Relaxed structures from a DFT study of Tc on Ga's site in GaN (P63mc)

They can include metastable forms and reference structures, such as a clean host or a free molecule. Learned potentials proposed many of the starting structures, and made any amorphous part.

A periodic cell (Ga149N150Tc, charge +2, net moment 2 μB), relaxed in DD-r2SCAN (18.4% exact exchange):
300
Lattice="15.8551 0 0 -7.9275 13.7309 0 0 0 15.4707" pbc="T T T"
Ga 6.352 1.833 -0.001
Ga 9.501 1.833 -0.001
Ga 3.234 1.859 0.022
Ga 12.619 1.859 0.022
Ga -1.643 4.618 0.022
Ga 1.64 4.618 0.022
Ga 4.774 4.588 0.001
Ga 11.079 4.588 0.001
Ga -3.179 7.332 -0.001
Ga -0.001 7.334 0.004
Ga 3.177 7.332 -0.001
Ga 7.926 10.048 0.001
Ga -4.754 10.059 -0.001
Ga -1.585 10.071 -0.001
Ga 1.582 10.071 -0.001
Ga 4.751 10.059 -0.001
Ga -6.336 12.746 0.022
Ga 6.333 12.746 0.022
Ga -3.163 12.81 0.004
Ga -0.001 12.813 -0.001
Ga 3.16 12.81 0.004
N -0.001 1.831 1.872
N 3.172 1.833 1.946
N 6.341 1.832 1.941
N 9.512 1.832 1.941
N 12.68 1.833 1.946
N -1.59 4.578 1.946
N 1.587 4.578 1.946
N 4.754 4.577 1.943
N 7.926 4.577 1.941
N 11.098 4.577 1.943
N -3.173 7.323 1.941
N -0.001 7.322 1.945
N 3.17 7.323 1.941
N 6.341 7.323 1.941
N 9.511 7.323 1.941
N -4.759 10.069 1.941
N -1.587 10.069 1.942
N 1.585 10.069 1.942
N 4.756 10.069 1.941
N 7.926 10.07 1.943
N -6.344 12.812 1.946
N -3.173 12.816 1.945
N -0.001 12.816 1.942
N 3.171 12.816 1.945
N 6.341 12.812 1.946
Ga 1.631 0.889 2.597
Ga 4.772 0.91 2.588
Ga 7.926 0.914 2.58
Ga 11.08 0.91 2.588
Ga 14.221 0.889 2.597
Ga -0.001 3.716 2.597
Ga 3.182 3.669 2.596
Ga 6.345 3.663 2.581
Ga 9.508 3.663 2.581
Ga 12.671 3.669 2.596
Ga -1.59 6.425 2.588
Ga 1.588 6.425 2.588
Ga 4.758 6.411 2.581
Ga 7.926 6.408 2.579
Ga 11.094 6.411 2.581
Ga 9.512 9.15 2.581
Ga -3.171 9.155 2.58
Ga -0.001 9.159 2.581
Ga 3.168 9.155 2.58
Ga 6.34 9.15 2.581
Ga -4.745 11.889 2.588
Ga -1.583 11.898 2.581
Ga 1.58 11.898 2.581
Ga 4.742 11.889 2.588
Ga 7.926 11.886 2.596
N 1.578 0.919 4.516
N 4.753 0.916 4.525
N 7.926 0.916 4.522
N 11.099 0.916 4.525
N 14.274 0.919 4.516
N -0.001 3.655 4.516
N 3.169 3.661 4.528
N 6.34 3.661 4.522
N 9.512 3.661 4.522
N 12.683 3.661 4.528
N -1.586 6.406 4.525
N 1.583 6.406 4.525
N 4.755 6.408 4.522
N 7.926 6.408 4.521
N 11.098 6.408 4.522
N -3.173 9.154 4.522
N -0.001 9.154 4.522
N 3.17 9.154 4.521
N 6.341 9.155 4.522
N 9.512 9.155 4.522
N -4.759 11.902 4.525
N -1.587 11.901 4.522
N 1.585 11.901 4.522
N 4.756 11.902 4.525
N 7.926 11.901 4.528
Ga -0.001 1.831 5.17
Ga 3.176 1.833 5.165
Ga 6.344 1.832 5.16
Ga 9.509 1.832 5.16
Ga 12.677 1.833 5.165
Ga -1.592 4.581 5.165
Ga 1.589 4.581 5.165
Ga 4.761 4.58 5.161
Ga 7.926 4.578 5.157
Ga 11.092 4.58 5.161
Ga -3.175 7.325 5.16
Ga -0.001 7.327 5.161
Ga 3.172 7.325 5.16
Ga 6.342 7.323 5.157
Ga 9.51 7.323 5.157
Ga -4.758 10.066 5.16
Ga -1.587 10.07 5.158
Ga 1.584 10.07 5.158
Ga 4.755 10.066 5.16
Ga 7.926 10.063 5.161
Ga -6.343 12.809 5.165
Ga -3.169 12.814 5.161
Ga -0.001 12.815 5.158
Ga 3.166 12.814 5.161
Ga 6.34 12.809 5.165
N -0.001 1.831 7.108
N 3.168 1.83 7.105
N 6.34 1.831 7.102
N 9.512 1.831 7.102
N 12.685 1.83 7.105
N -1.585 4.576 7.105
N 1.582 4.576 7.105
N 4.755 4.577 7.103
N 7.926 4.577 7.1
N 11.097 4.577 7.103
N -3.173 7.323 7.102
N -0.001 7.323 7.103
N 3.17 7.323 7.102
N 6.341 7.323 7.1
N 9.512 7.323 7.1
N -4.758 10.07 7.102
N -1.587 10.069 7.1
N 1.584 10.069 7.1
N 4.755 10.07 7.102
N 7.926 10.07 7.103
N -6.344 12.818 7.105
N -3.173 12.816 7.103
N -0.001 12.816 7.101
N 3.17 12.816 7.103
N 6.341 12.818 7.105
Ga 1.587 0.914 7.739
Ga 4.759 0.914 7.734
Ga 7.926 0.914 7.734
Ga 11.093 0.914 7.734
Ga 14.265 0.914 7.739
Ga -0.001 3.665 7.739
Ga 3.173 3.664 7.734
Ga 6.343 3.662 7.734
Ga 9.51 3.662 7.734
Ga 12.679 3.664 7.734
Ga -1.588 6.412 7.734
Ga 1.585 6.412 7.734
Ga 4.756 6.409 7.734
Ga 7.926 6.408 7.733
Ga 11.096 6.409 7.734
Ga -3.171 9.155 7.734
Ga -0.001 9.156 7.734
Ga 3.169 9.155 7.734
Ga 6.34 9.152 7.734
Ga 9.512 9.152 7.734
Ga -4.755 11.898 7.734
Ga -1.585 11.899 7.734
Ga 1.582 11.899 7.734
Ga 4.752 11.898 7.734
Ga 7.926 11.897 7.734
N 1.585 0.915 9.692
N 4.756 0.915 9.681
N 7.926 0.915 9.679
N 11.096 0.915 9.681
N 14.267 0.915 9.692
N -0.001 3.663 9.692
N 3.171 3.662 9.683
N 6.341 3.662 9.679
N 9.511 3.662 9.68
N 12.681 3.662 9.683
N -1.587 6.409 9.681
N 1.584 6.409 9.681
N 4.755 6.408 9.679
N 7.926 6.408 9.678
N 11.097 6.408 9.68
N -3.172 9.154 9.679
N -0.001 9.155 9.679
N 3.169 9.154 9.679
N 6.34 9.154 9.679
N 9.512 9.154 9.68
N -4.757 11.899 9.681
N -1.587 11.9 9.679
N 1.584 11.9 9.679
N 4.754 11.899 9.681
N 7.926 11.899 9.682
Ga -0.001 1.831 10.295
Ga 3.18 1.834 10.303
Ga 6.344 1.832 10.309
Ga 9.508 1.832 10.309
Ga 12.673 1.834 10.303
Ga -1.595 4.584 10.303
Ga 1.592 4.584 10.303
Ga 4.761 4.58 10.309
Ga 7.926 4.579 10.31
Ga 11.091 4.58 10.309
Ga -3.175 7.326 10.309
Ga -0.001 7.328 10.308
Ga 3.172 7.326 10.309
Ga 6.342 7.323 10.31
Ga 9.51 7.323 10.31
Ga -4.757 10.066 10.309
Ga -1.586 10.07 10.31
Ga 1.584 10.07 10.309
Ga 4.754 10.066 10.309
Ga 7.926 10.063 10.309
Ga -6.341 12.806 10.303
Ga -3.169 12.813 10.308
Ga -0.001 12.815 10.309
Ga 3.166 12.814 10.308
Ga 6.338 12.806 10.302
N -0.001 1.831 12.279
N 3.174 1.833 12.263
N 6.341 1.832 12.257
N 9.511 1.832 12.257
N 12.678 1.833 12.263
N -1.591 4.58 12.263
N 1.588 4.58 12.263
N 4.756 4.578 12.258
N 7.926 4.578 12.256
N 11.096 4.578 12.258
N -3.173 7.323 12.257
N -0.001 7.324 12.257
N 3.171 7.323 12.257
N 6.341 7.323 12.256
N 9.511 7.323 12.256
N -4.758 10.069 12.257
N -1.587 10.069 12.256
N 1.584 10.07 12.256
N 4.756 10.069 12.257
N 7.926 10.068 12.258
N -6.343 12.811 12.263
N -3.172 12.816 12.257
N -0.001 12.816 12.256
N 3.169 12.816 12.257
N 6.341 12.811 12.263
Ga 1.602 0.905 12.82
Ga 14.25 0.905 12.82
Ga -0.001 3.683 12.82
Ga 4.767 0.911 12.883
Ga 7.926 0.913 12.885
Ga 11.085 0.911 12.883
Ga 3.18 3.668 12.884
Ga 6.345 3.663 12.887
Ga 9.508 3.663 12.887
Ga 12.672 3.668 12.884
Ga -1.589 6.421 12.883
Ga 1.586 6.421 12.883
Ga 4.758 6.411 12.887
Ga 7.926 6.408 12.888
Ga 11.094 6.411 12.887
Ga -3.171 9.155 12.885
Ga -0.001 9.158 12.887
Ga 3.168 9.155 12.885
Ga 6.339 9.15 12.887
Ga 9.513 9.15 12.887
Ga -4.748 11.892 12.883
Ga -1.583 11.898 12.887
Ga 1.581 11.898 12.887
Ga 4.745 11.892 12.883
Ga 7.926 11.888 12.884
N 1.567 0.925 14.848
N 4.753 0.912 14.833
N 7.926 0.912 14.832
N 11.099 0.912 14.833
N 14.285 0.925 14.848
N -0.001 3.643 14.848
N 3.171 3.662 14.836
N 6.341 3.659 14.834
N 9.511 3.66 14.834
N 12.682 3.662 14.836
N -1.583 6.408 14.833
N 1.58 6.408 14.833
N 4.753 6.409 14.834
N 7.926 6.408 14.834
N 11.099 6.409 14.834
N -3.17 9.156 14.832
N -0.001 9.154 14.834
N 3.167 9.156 14.832
N 6.339 9.155 14.834
N 9.514 9.155 14.834
N -4.755 11.904 14.833
N -1.587 11.9 14.834
N 1.584 11.9 14.834
N 4.753 11.904 14.833
N 7.926 11.899 14.836
Tc -0.001 1.831 15.421
Ga 7.926 4.579 15.469
Ga 6.343 7.322 15.469
Ga 9.51 7.322 15.469

A periodic cell (Ga149N150Tc, charge +1, net moment 1 μB), relaxed in DD-r2SCAN (18.4% exact exchange):
300
Lattice="15.8551 0 0 -7.9275 13.7309 0 0 0 15.4707" pbc="T T T"
Ga 0 1.83 0.001
Ga 3.169 1.831 0.001
Ga 6.34 1.833 0.001
Ga 9.512 1.833 0.002
Ga 12.685 1.832 0.002
Ga -1.587 4.571 0.007
Ga 1.585 4.57 0.005
Ga 4.757 4.576 0.001
Ga 7.926 4.577 0
Ga 11.096 4.576 0.002
Ga -3.178 7.32 0.012
Ga 3.176 7.319 0.01
Ga 6.343 7.323 0.002
Ga 9.51 7.323 0.002
Ga -4.763 10.072 0.007
Ga 1.603 10.08 0.004
Ga 4.768 10.074 0.009
Ga 7.929 10.071 0.002
Ga -6.344 12.817 0.001
Ga -3.178 12.82 0.005
Ga -0.002 12.823 0.01
Ga 3.18 12.824 0.01
Ga 6.345 12.818 0.002
N -0.001 1.831 1.944
N 3.17 1.831 1.944
N 6.341 1.831 1.944
N 9.512 1.831 1.944
N 12.683 1.831 1.945
N -1.586 4.578 1.948
N 1.584 4.579 1.945
N 4.755 4.577 1.944
N 7.926 4.577 1.944
N 11.097 4.577 1.944
N -3.172 7.323 1.95
N -0.001 7.328 1.938
N 3.169 7.324 1.948
N 6.341 7.324 1.944
N 9.512 7.323 1.944
N -4.757 10.07 1.947
N -1.583 10.068 1.938
N 1.582 10.068 1.938
N 4.756 10.07 1.949
N 7.927 10.07 1.945
N -6.342 12.816 1.944
N -3.171 12.815 1.945
N -0.001 12.815 1.948
N 3.171 12.816 1.949
N 6.342 12.816 1.945
Ga 1.585 0.916 2.578
Ga 4.756 0.917 2.579
Ga 7.926 0.919 2.58
Ga 11.098 0.918 2.581
Ga 14.269 0.916 2.579
Ga -0.001 3.66 2.58
Ga 3.171 3.661 2.579
Ga 6.341 3.662 2.578
Ga 9.511 3.662 2.579
Ga 12.682 3.662 2.58
Ga -1.586 6.408 2.58
Ga 1.584 6.408 2.581
Ga 4.758 6.406 2.58
Ga 7.926 6.407 2.579
Ga 11.095 6.406 2.58
Ga -3.172 9.155 2.58
Ga -0.002 9.154 2.584
Ga 3.172 9.154 2.582
Ga 6.343 9.153 2.581
Ga 9.511 9.153 2.58
Ga -4.759 11.902 2.58
Ga -1.587 11.9 2.581
Ga 1.585 11.902 2.582
Ga 4.759 11.902 2.582
Ga 7.927 11.901 2.579
N 1.585 0.916 4.522
N 4.756 0.916 4.522
N 7.926 0.916 4.523
N 11.097 0.916 4.524
N 14.269 0.916 4.523
N -0.001 3.661 4.523
N 3.17 3.662 4.522
N 6.341 3.662 4.522
N 9.512 3.662 4.522
N 12.683 3.662 4.523
N -1.584 6.409 4.525
N 1.583 6.409 4.525
N 4.755 6.408 4.523
N 7.926 6.408 4.522
N 11.097 6.408 4.523
N -3.17 9.155 4.525
N 0 9.155 4.527
N 3.168 9.156 4.526
N 6.341 9.154 4.524
N 9.512 9.154 4.523
N -4.758 11.901 4.523
N -1.586 11.898 4.525
N 1.585 11.898 4.525
N 4.756 11.901 4.525
N 7.927 11.9 4.523
Ga -0.001 1.83 5.156
Ga 3.17 1.831 5.155
Ga 6.341 1.832 5.156
Ga 9.512 1.832 5.156
Ga 12.684 1.831 5.156
Ga -1.587 4.575 5.154
Ga 1.585 4.575 5.154
Ga 4.756 4.576 5.156
Ga 7.926 4.577 5.155
Ga 11.096 4.577 5.156
Ga -3.174 7.322 5.153
Ga -0.001 7.323 5.161
Ga 3.172 7.323 5.154
Ga 6.342 7.323 5.156
Ga 9.511 7.323 5.156
Ga -4.759 10.07 5.154
Ga -1.587 10.069 5.161
Ga 1.585 10.07 5.161
Ga 4.758 10.071 5.155
Ga 7.927 10.07 5.156
Ga -6.344 12.817 5.156
Ga -3.174 12.817 5.154
Ga -0.001 12.818 5.154
Ga 3.172 12.817 5.155
Ga 6.343 12.817 5.156
N -0.001 1.831 7.1
N 3.169 1.831 7.1
N 6.341 1.831 7.101
N 9.512 1.831 7.101
N 12.684 1.831 7.1
N -1.587 4.575 7.099
N 1.584 4.576 7.1
N 4.755 4.577 7.101
N 7.926 4.577 7.1
N 11.097 4.577 7.101
N -3.175 7.322 7.099
N -0.002 7.325 7.113
N 3.171 7.323 7.101
N 6.341 7.323 7.101
N 9.511 7.323 7.101
N -4.759 10.07 7.099
N -1.585 10.068 7.113
N 1.584 10.069 7.114
N 4.757 10.07 7.102
N 7.927 10.07 7.1
N -6.343 12.816 7.1
N -3.173 12.816 7.1
N 0 12.817 7.101
N 3.171 12.817 7.102
N 6.342 12.816 7.101
Ga 1.584 0.915 7.732
Ga 4.755 0.918 7.731
Ga 7.926 0.919 7.732
Ga 11.098 0.919 7.732
Ga 14.269 0.916 7.733
Ga -0.002 3.66 7.731
Ga 3.171 3.66 7.731
Ga 6.341 3.662 7.732
Ga 9.511 3.662 7.733
Ga 12.681 3.66 7.731
Ga -1.594 6.403 7.726
Ga 1.59 6.403 7.726
Ga 4.759 6.406 7.732
Ga 7.926 6.407 7.733
Ga 11.094 6.406 7.732
Ga -3.18 9.15 7.726
Ga -0.001 9.154 7.738
Ga 3.178 9.152 7.727
Ga 6.344 9.153 7.732
Ga 9.51 9.153 7.731
Ga -4.76 11.901 7.731
Ga -1.588 11.908 7.726
Ga 1.586 11.909 7.727
Ga 4.758 11.902 7.732
Ga 7.927 11.901 7.733
N 1.584 0.916 9.678
N 4.755 0.917 9.677
N 7.926 0.916 9.68
N 11.098 0.918 9.678
N 14.269 0.916 9.678
N -0.002 3.662 9.678
N 3.171 3.661 9.678
N 6.341 3.662 9.678
N 9.511 3.661 9.679
N 12.68 3.661 9.678
N -1.596 6.402 9.675
N 1.591 6.403 9.676
N 4.756 6.408 9.68
N 7.925 6.407 9.679
N 11.095 6.407 9.679
N -3.182 9.149 9.675
N 0.001 9.155 9.722
N 3.178 9.152 9.681
N 6.343 9.153 9.678
N 9.51 9.152 9.678
N -4.758 11.899 9.678
N -1.588 11.908 9.676
N 1.587 11.909 9.681
N 4.757 11.901 9.68
N 7.927 11.9 9.678
Ga -0.001 1.829 10.311
Ga 3.169 1.83 10.309
Ga 6.34 1.833 10.31
Ga 9.512 1.833 10.311
Ga 12.684 1.831 10.31
Ga -1.591 4.568 10.308
Ga 1.586 4.568 10.307
Ga 4.756 4.575 10.31
Ga 7.926 4.577 10.311
Ga 11.095 4.575 10.311
Ga -3.18 7.319 10.311
Ga -0.004 7.292 10.273
Ga 3.175 7.319 10.309
Ga 6.343 7.323 10.311
Ga 9.509 7.322 10.311
Ga -4.767 10.07 10.308
Ga -1.615 10.083 10.273
Ga 1.611 10.085 10.266
Ga 4.768 10.073 10.309
Ga 7.928 10.071 10.31
Ga -6.345 12.817 10.311
Ga -3.179 12.822 10.307
Ga -0.002 12.822 10.309
Ga 3.179 12.825 10.309
Ga 6.345 12.818 10.311
N -0.02 7.294 12.245
N -1.62 10.068 12.245
N 0 1.831 12.256
N 3.168 1.83 12.255
N 6.339 1.83 12.256
N 9.512 1.829 12.257
N 12.686 1.832 12.255
N -1.589 4.571 12.255
N 1.582 4.574 12.254
N 4.753 4.576 12.256
N 7.925 4.576 12.257
N 11.096 4.575 12.257
N -3.177 7.321 12.26
N 3.166 7.323 12.259
N 6.339 7.324 12.257
N 9.509 7.323 12.257
N -4.764 10.071 12.255
N 1.638 10.101 12.266
N 4.769 10.075 12.256
N 7.929 10.072 12.255
N -6.342 12.816 12.256
N -3.176 12.815 12.254
N -0.003 12.813 12.259
N 3.181 12.825 12.256
N 6.344 12.818 12.257
Tc 0.039 9.176 12.772
Ga 1.584 0.915 12.892
Ga 4.752 0.921 12.892
Ga 7.924 0.926 12.893
Ga 11.103 0.928 12.894
Ga 14.271 0.916 12.892
Ga -0.003 3.656 12.894
Ga 3.173 3.656 12.892
Ga 6.341 3.662 12.891
Ga 9.509 3.662 12.892
Ga 12.678 3.657 12.893
Ga -1.623 6.377 12.913
Ga 1.608 6.381 12.905
Ga 4.763 6.401 12.893
Ga 7.925 6.406 12.892
Ga 11.086 6.401 12.894
Ga -3.217 9.138 12.913
Ga 3.233 9.136 12.914
Ga 6.355 9.153 12.894
Ga 9.505 9.152 12.893
Ga -4.764 11.902 12.894
Ga -1.598 11.934 12.905
Ga 4.766 11.906 12.896
Ga 7.928 11.902 12.892
Ga 1.6 11.965 12.914
N 1.585 0.916 14.835
N 4.756 0.915 14.835
N 7.927 0.916 14.836
N 11.099 0.918 14.837
N 14.269 0.917 14.836
N -0.001 3.663 14.836
N 3.17 3.662 14.835
N 6.341 3.662 14.835
N 9.512 3.662 14.835
N 12.683 3.663 14.836
N -1.588 6.408 14.844
N 1.588 6.407 14.836
N 4.755 6.408 14.836
N 7.926 6.408 14.835
N 11.098 6.408 14.837
N -3.173 9.153 14.844
N 0.003 9.157 14.791
N 3.178 9.153 14.843
N 6.343 9.154 14.837
N 9.513 9.154 14.836
N -4.757 11.9 14.836
N -1.586 11.904 14.836
N 1.588 11.908 14.843
N 4.757 11.901 14.838
N 7.928 11.9 14.836
Ga 0.004 7.314 15.468
Ga -1.592 10.079 15.468

A periodic cell (Ga149N150Tc), relaxed in DD-r2SCAN (18.4% exact exchange):
300
Lattice="15.8551 0 0 -7.9275 13.7309 0 0 0 15.4707" pbc="T T T"
Ga 3.203 1.83 0.01
Ga 6.349 1.832 0.001
Ga 9.504 1.832 0.001
Ga 12.651 1.83 0.01
Ga -1.602 4.606 0.01
Ga 1.601 4.606 0.01
Ga 4.758 4.578 0
Ga 7.927 4.578 0
Ga 11.095 4.578 0
Ga -3.176 7.33 0.001
Ga -0.001 7.328 -0.001
Ga 3.175 7.33 0.001
Ga 6.342 7.323 0
Ga 9.511 7.323 0
Ga -4.754 10.062 0.001
Ga -1.586 10.07 -0.001
Ga 1.584 10.07 -0.001
Ga 4.753 10.062 0.001
Ga 7.927 10.067 0
Ga -6.326 12.788 0.01
Ga -3.168 12.813 -0.001
Ga -0.001 12.815 -0.001
Ga 3.166 12.813 -0.001
Ga 6.324 12.788 0.01
N 3.176 1.832 1.949
N 6.343 1.831 1.946
N 9.511 1.831 1.946
N 12.678 1.832 1.949
N -1.59 4.582 1.949
N 1.588 4.582 1.949
N 4.756 4.577 1.945
N 7.927 4.577 1.944
N 11.097 4.577 1.945
N -3.173 7.324 1.946
N -0.001 7.324 1.944
N 3.171 7.324 1.946
N 6.342 7.323 1.944
N 9.512 7.323 1.944
N -4.757 10.068 1.946
N -1.586 10.069 1.944
N 1.585 10.069 1.944
N 4.755 10.068 1.946
N 7.927 10.069 1.945
N -6.34 12.81 1.949
N -3.171 12.815 1.944
N -0.001 12.816 1.944
N 3.17 12.815 1.944
N 6.339 12.81 1.949
N -0.001 1.831 1.957
Ga 1.579 0.919 2.572
Ga 4.758 0.914 2.582
Ga 7.927 0.915 2.58
Ga 11.096 0.914 2.582
Ga 14.274 0.919 2.572
Ga -0.001 3.655 2.572
Ga 3.17 3.662 2.582
Ga 6.342 3.662 2.579
Ga 9.512 3.662 2.579
Ga 12.683 3.662 2.582
Ga -1.586 6.41 2.582
Ga 1.585 6.41 2.582
Ga 4.756 6.408 2.579
Ga 7.927 6.408 2.578
Ga 11.098 6.408 2.579
Ga -3.171 9.154 2.58
Ga -0.001 9.155 2.578
Ga 3.17 9.154 2.58
Ga 6.341 9.154 2.579
Ga 9.512 9.154 2.579
Ga -4.755 11.899 2.582
Ga -1.586 11.9 2.578
Ga 1.584 11.9 2.578
Ga 4.754 11.899 2.582
Ga 7.927 11.9 2.582
N 1.587 0.914 4.525
N 4.757 0.915 4.526
N 7.927 0.915 4.524
N 11.097 0.915 4.526
N 14.267 0.914 4.525
N -0.001 3.664 4.525
N 3.17 3.662 4.526
N 6.342 3.662 4.523
N 9.512 3.662 4.523
N 12.683 3.662 4.526
N -1.586 6.409 4.526
N 1.585 6.409 4.526
N 4.756 6.408 4.523
N 7.927 6.408 4.523
N 11.098 6.408 4.523
N -3.171 9.154 4.524
N -0.001 9.155 4.523
N 3.17 9.154 4.524
N 6.341 9.154 4.523
N 9.512 9.154 4.523
N -4.756 11.899 4.526
N -1.586 11.9 4.523
N 1.584 11.9 4.523
N 4.755 11.899 4.526
N 7.927 11.9 4.526
Ga -0.001 1.831 5.153
Ga 3.169 1.829 5.157
Ga 6.342 1.831 5.157
Ga 9.512 1.831 5.157
Ga 12.684 1.829 5.157
Ga -1.584 4.577 5.157
Ga 1.583 4.577 5.157
Ga 4.756 4.577 5.156
Ga 7.927 4.577 5.156
Ga 11.097 4.577 5.156
Ga -3.172 7.323 5.157
Ga -0.001 7.324 5.157
Ga 3.171 7.323 5.157
Ga 6.342 7.323 5.156
Ga 9.512 7.323 5.156
Ga -4.757 10.069 5.157
Ga -1.586 10.07 5.156
Ga 1.585 10.07 5.156
Ga 4.756 10.069 5.157
Ga 7.927 10.069 5.156
Ga -6.342 12.817 5.157
Ga -3.171 12.815 5.157
Ga -0.001 12.815 5.156
Ga 3.169 12.815 5.157
Ga 6.341 12.817 5.157
N -0.001 1.831 7.102
N 3.17 1.83 7.104
N 6.342 1.831 7.101
N 9.512 1.831 7.101
N 12.684 1.83 7.104
N -1.585 4.577 7.104
N 1.584 4.577 7.104
N 4.757 4.578 7.1
N 7.927 4.577 7.101
N 11.097 4.578 7.1
N -3.172 7.323 7.101
N -0.001 7.324 7.101
N 3.171 7.323 7.101
N 6.342 7.323 7.101
N 9.512 7.323 7.101
N -4.757 10.069 7.101
N -1.586 10.07 7.101
N 1.585 10.07 7.101
N 4.756 10.069 7.101
N 7.927 10.068 7.1
N -6.342 12.816 7.104
N -3.171 12.815 7.101
N -0.001 12.815 7.101
N 3.169 12.815 7.101
N 6.341 12.816 7.104
Ga 1.583 0.917 7.738
Ga 4.757 0.915 7.733
Ga 7.927 0.915 7.734
Ga 11.097 0.915 7.733
Ga 14.271 0.917 7.738
Ga -0.001 3.659 7.738
Ga 3.172 3.662 7.732
Ga 6.342 3.662 7.734
Ga 9.512 3.662 7.734
Ga 12.682 3.662 7.732
Ga -1.586 6.409 7.733
Ga 1.585 6.409 7.733
Ga 4.756 6.408 7.734
Ga 7.927 6.408 7.735
Ga 11.097 6.408 7.734
Ga -3.172 9.154 7.734
Ga -0.001 9.155 7.735
Ga 3.17 9.154 7.734
Ga 6.342 9.154 7.734
Ga 9.512 9.154 7.734
Ga -4.756 11.9 7.733
Ga -1.586 11.9 7.735
Ga 1.584 11.9 7.735
Ga 4.755 11.9 7.733
Ga 7.927 11.899 7.732
N 1.582 0.917 9.688
N 4.758 0.914 9.677
N 7.927 0.915 9.678
N 11.096 0.914 9.677
N 14.271 0.917 9.688
N -0.001 3.659 9.688
N 3.173 3.663 9.675
N 6.342 3.662 9.679
N 9.512 3.662 9.679
N 12.681 3.663 9.675
N -1.586 6.41 9.677
N 1.585 6.41 9.677
N 4.756 6.408 9.679
N 7.927 6.408 9.68
N 11.097 6.408 9.679
N -3.171 9.154 9.678
N -0.001 9.155 9.679
N 3.17 9.154 9.678
N 6.341 9.153 9.679
N 9.512 9.153 9.679
N -4.755 11.899 9.677
N -1.586 11.9 9.679
N 1.584 11.9 9.679
N 4.754 11.899 9.677
N 7.927 11.897 9.675
Ga -0.001 1.831 10.331
Ga 3.176 1.834 10.306
Ga 6.342 1.831 10.311
Ga 9.511 1.831 10.311
Ga 12.678 1.834 10.306
Ga -1.591 4.58 10.306
Ga 1.59 4.58 10.306
Ga 4.757 4.578 10.313
Ga 7.927 4.577 10.313
Ga 11.097 4.578 10.313
Ga -3.173 7.324 10.311
Ga -0.001 7.324 10.312
Ga 3.171 7.324 10.311
Ga 6.342 7.323 10.313
Ga 9.512 7.323 10.313
Ga -4.757 10.068 10.311
Ga -1.586 10.069 10.313
Ga 1.585 10.069 10.313
Ga 4.756 10.068 10.311
Ga 7.927 10.068 10.313
Ga -6.342 12.81 10.306
Ga -3.171 12.815 10.312
Ga -0.001 12.816 10.313
Ga 3.17 12.815 10.312
Ga 6.341 12.81 10.306
N 3.182 1.836 12.248
N 12.671 1.836 12.248
N -1.596 4.585 12.248
N 1.595 4.585 12.248
N -6.341 12.803 12.248
N 6.34 12.803 12.248
N -0.001 1.831 12.305
N 6.344 1.832 12.256
N 9.509 1.832 12.256
N 4.757 4.578 12.259
N 7.927 4.578 12.258
N 11.097 4.578 12.259
N -3.174 7.325 12.256
N -0.001 7.324 12.257
N 3.173 7.325 12.256
N 6.342 7.323 12.258
N 9.512 7.323 12.258
N -4.757 10.066 12.256
N -1.586 10.069 12.257
N 1.585 10.069 12.257
N 4.755 10.066 12.256
N 7.927 10.068 12.259
N -3.171 12.815 12.257
N -0.001 12.816 12.257
N 3.17 12.815 12.257
Ga 1.614 0.899 12.874
Ga 4.762 0.916 12.889
Ga 7.927 0.915 12.89
Ga 11.091 0.916 12.889
Ga 14.24 0.899 12.874
Ga -0.001 3.695 12.874
Ga 3.171 3.662 12.892
Ga 6.342 3.662 12.891
Ga 9.512 3.662 12.891
Ga 12.682 3.662 12.892
Ga -1.59 6.413 12.889
Ga 1.588 6.413 12.889
Ga 4.757 6.408 12.891
Ga 7.927 6.408 12.891
Ga 11.097 6.408 12.891
Ga -3.172 9.154 12.89
Ga -0.001 9.155 12.891
Ga 3.17 9.154 12.89
Ga 6.341 9.153 12.891
Ga 9.512 9.153 12.891
Ga -4.754 11.894 12.889
Ga -1.585 11.9 12.891
Ga 1.584 11.9 12.891
Ga 4.753 11.894 12.889
Ga 7.927 11.899 12.892
N 1.668 0.868 14.81
N 4.775 0.913 14.834
N 7.927 0.914 14.835
N 11.079 0.913 14.834
N 14.186 0.868 14.81
N 3.17 3.662 14.839
N 6.343 3.662 14.837
N 9.511 3.662 14.837
N 12.684 3.662 14.839
N -0.001 3.757 14.81
N -1.593 6.425 14.834
N 1.592 6.426 14.834
N 4.757 6.409 14.837
N 7.927 6.408 14.836
N 11.097 6.409 14.837
N -3.17 9.155 14.835
N -0.001 9.157 14.836
N 3.169 9.155 14.835
N 6.341 9.153 14.837
N 9.513 9.153 14.837
N -4.745 11.885 14.834
N -1.584 11.899 14.836
N 1.582 11.899 14.836
N 4.744 11.885 14.834
N 7.927 11.9 14.839
Tc -0.001 1.831 15.339
